Relaxed surfaces of RuPdO4 (Cmmm)

Miller indices refer to the conventional cell with roughly a = 6.4 Å, b = 6.4 Å, c = 3.1 Å. A slab's termination, or an adsorbate's site, needn't be the most stable one. Unless it was free, the lattice is the bulk crystal's, which may come from another functional.

A (010) slab (32 O, 8 Pd and 8 Ru atoms, net moment 3 μB), relaxed in r2SCAN:
48
Lattice="6.22 0 0 0 6.4165 0 0 0 26.4221" pbc="T T F"
O 1.565 0 7.194
O 4.655 0 7.194
O 3.11 1.964 8.149
O 3.11 4.452 8.149
Ru 3.11 0 8.26
O 0 1.941 8.261
O 0 4.475 8.261
Ru 0 0 8.35
Pd 1.56 3.208 8.382
Pd 4.66 3.208 8.382
O 1.563 0 9.565
O 4.657 0 9.565
O 1.563 3.208 10.489
O 4.657 3.208 10.489
Pd 1.555 0 11.567
Pd 4.665 0 11.567
O 0 1.271 11.567
O 3.11 1.271 11.563
Ru 3.11 3.208 11.643
O 0 5.146 11.567
O 3.11 5.145 11.563
Ru 0 3.208 11.67
O 1.558 3.208 12.877
O 4.662 3.208 12.877
O 1.552 0 13.545
O 4.668 0 13.545
Ru 0 0 14.779
Ru 3.11 0 14.752
O 0 1.937 14.859
O 3.11 1.937 14.855
Pd 1.555 3.208 14.855
Pd 4.665 3.208 14.855
O 0 4.479 14.859
O 3.11 4.479 14.855
O 1.547 0 15.933
O 4.673 0 15.933
O 1.547 3.208 16.857
O 4.673 3.208 16.857
Pd 1.55 0 18.041
Pd 4.67 0 18.041
Ru 3.11 3.208 18.072
O 3.11 1.267 18.161
Ru 0 3.208 18.162
O 3.11 5.15 18.161
O 0 1.244 18.273
O 0 5.173 18.273
O 1.545 3.208 19.228
O 4.674 3.208 19.228

A (311) slab (56 O, 14 Pd and 14 Ru atoms), relaxed in r2SCAN:
84
Lattice="5.4951 0 0 -1.568 13.6734 0 0 0 27.6981" pbc="T T F"
O 1.084 0.39 7.381
O 3.049 7.227 7.381
O 1.76 2.896 8.162
O 3.723 9.733 8.161
Ru 1.608 1.185 8.774
Ru 3.572 8.021 8.774
Pd 2.589 4.519 8.883
Pd -0.942 11.356 8.883
O 0.945 5.751 8.953
O 2.909 12.588 8.953
O 3.754 6.008 9.459
O 0.222 12.845 9.459
O 3.283 1.1 9.662
O -0.248 7.937 9.662
O 0.509 1.477 10.217
O 2.473 8.314 10.217
Pd 4.374 2.657 10.351
Ru -0.068 5.957 10.373
Pd 0.842 9.493 10.351
Ru 1.896 12.794 10.373
O 2.72 3.627 10.595
O -0.812 10.463 10.595
O 0.048 4.129 10.999
O 2.011 10.966 10.999
O 1.556 5.946 11.562
O 3.52 12.782 11.562
O 4.443 6.458 11.975
O 0.912 13.294 11.975
Pd 0.722 0.656 12.142
Pd 2.685 7.492 12.142
Ru 1.684 4.084 12.171
Ru 3.647 10.921 12.171
O 4.535 1.704 12.415
O 1.003 8.541 12.415
O 1.863 2.193 12.709
O 3.827 9.03 12.709
O 3.378 4.03 13.19
O -0.153 10.866 13.19
O 0.666 4.487 13.714
O 2.63 11.324 13.714
Ru 3.498 2.152 13.849
Pd 4.479 5.57 13.849
Ru -0.034 8.989 13.849
Pd 0.948 12.407 13.849
O 2.797 6.653 13.985
O -0.734 13.49 13.984
O 3.617 0.274 14.508
O 0.085 7.111 14.508
O 5.132 2.111 14.989
O 1.601 8.947 14.989
O 2.461 2.6 15.284
O -1.071 9.437 15.284
Ru 5.312 0.22 15.527
Ru 1.78 7.057 15.527
Pd 0.779 3.648 15.556
Pd 2.742 10.485 15.556
O 4.515 4.683 15.723
O 0.984 11.519 15.723
O 1.908 5.195 16.136
O 3.871 12.031 16.136
O 1.453 0.174 16.699
O 3.416 7.011 16.7
O 4.276 0.677 17.103
O 0.744 7.514 17.103
Pd 2.622 1.647 17.347
Ru 3.532 5.183 17.325
Pd -0.91 8.484 17.348
Ru 0 12.02 17.326
O 0.991 2.827 17.481
O 2.955 9.663 17.481
O 3.712 3.204 18.036
O 0.18 10.04 18.036
O -0.29 5.133 18.239
O 1.674 11.969 18.239
O 2.519 5.389 18.745
O -1.013 12.226 18.745
Pd 0.875 6.621 18.815
Pd 2.838 13.458 18.815
Ru -0.108 3.119 18.924
Ru 1.856 9.956 18.924
O 5.236 1.408 19.537
O 1.705 8.244 19.537
O 0.416 3.914 20.317
O 2.379 10.75 20.318

A (021) slab (48 O, 12 Pd and 12 Ru atoms), relaxed in r2SCAN:
72
Lattice="5.4951 0 0 1.9974 10.4187 0 0 0 27.7985" pbc="T T F"
O 3.529 8.162 7.061
Pd 1.707 7.984 7.795
O 4.9 2.486 8.047
O 2.14 9.965 8.039
O 4.028 5.067 8.17
O 1.226 5.409 8.232
O 2.914 0.33 8.26
Ru 3.986 9.276 8.405
Ru 5.492 4.069 8.494
O 5.486 8.016 8.713
O 1.84 2.893 8.775
Pd 4.61 0.698 9.309
Pd 2.791 5.893 9.421
O 5.65 3.792 10.347
O 3.816 8.903 10.255
O 0.749 1.051 10.478
Ru 1.888 2.66 10.54
O 4.419 6.329 10.61
Ru 5.559 7.875 10.636
O 3.476 1.639 10.786
O 2.806 4.286 10.844
O 1.633 6.786 10.845
O 6.467 9.485 10.764
Pd 2.755 9.878 11.701
Pd 4.527 4.677 11.761
O 1.897 2.417 12.585
O 5.653 7.653 12.598
O 6.269 4.989 12.726
O 4.535 10.194 12.661
Ru 3.537 1.421 12.821
Ru 1.794 6.635 12.827
O 4.596 3.046 12.94
O 2.836 8.267 12.91
O 5.199 0.376 13.13
O 3.43 5.575 13.13
Pd 4.542 8.625 13.935
Pd 0.815 3.392 13.953
O 3.656 1.222 14.759
O 1.926 6.443 14.757
O 6.256 8.972 14.949
O 2.521 3.751 14.979
Ru 5.318 0.178 15.068
Ru 3.562 5.382 15.061
O 0.822 1.824 15.228
O 4.583 7.027 15.16
O 5.2 4.364 15.29
O 3.461 9.6 15.304
Pd 6.325 7.341 16.127
Pd 2.603 2.14 16.188
O 3.723 5.231 17.043
O 2.551 7.731 17.043
O 4.386 2.534 17.126
O 7.376 10.379 17.103
Ru 5.293 4.142 17.252
O 6.432 5.688 17.276
Ru 3.469 9.358 17.349
O 2.611 0.547 17.412
O 5.201 8.224 17.542
O 1.543 3.115 17.634
Pd 2.563 6.124 18.466
Pd 4.246 0.902 18.582
O 3.517 9.12 19.114
O 5.368 4.005 19.175
Ru 5.356 7.946 19.394
Ru 1.374 2.744 19.484
O 0.447 1.272 19.631
O 4.13 6.602 19.656
O 6.82 6.946 19.718
O 5.952 9.526 19.843
O 3.22 2.058 19.851
Pd 3.653 4.04 20.092
O 1.83 3.861 20.826
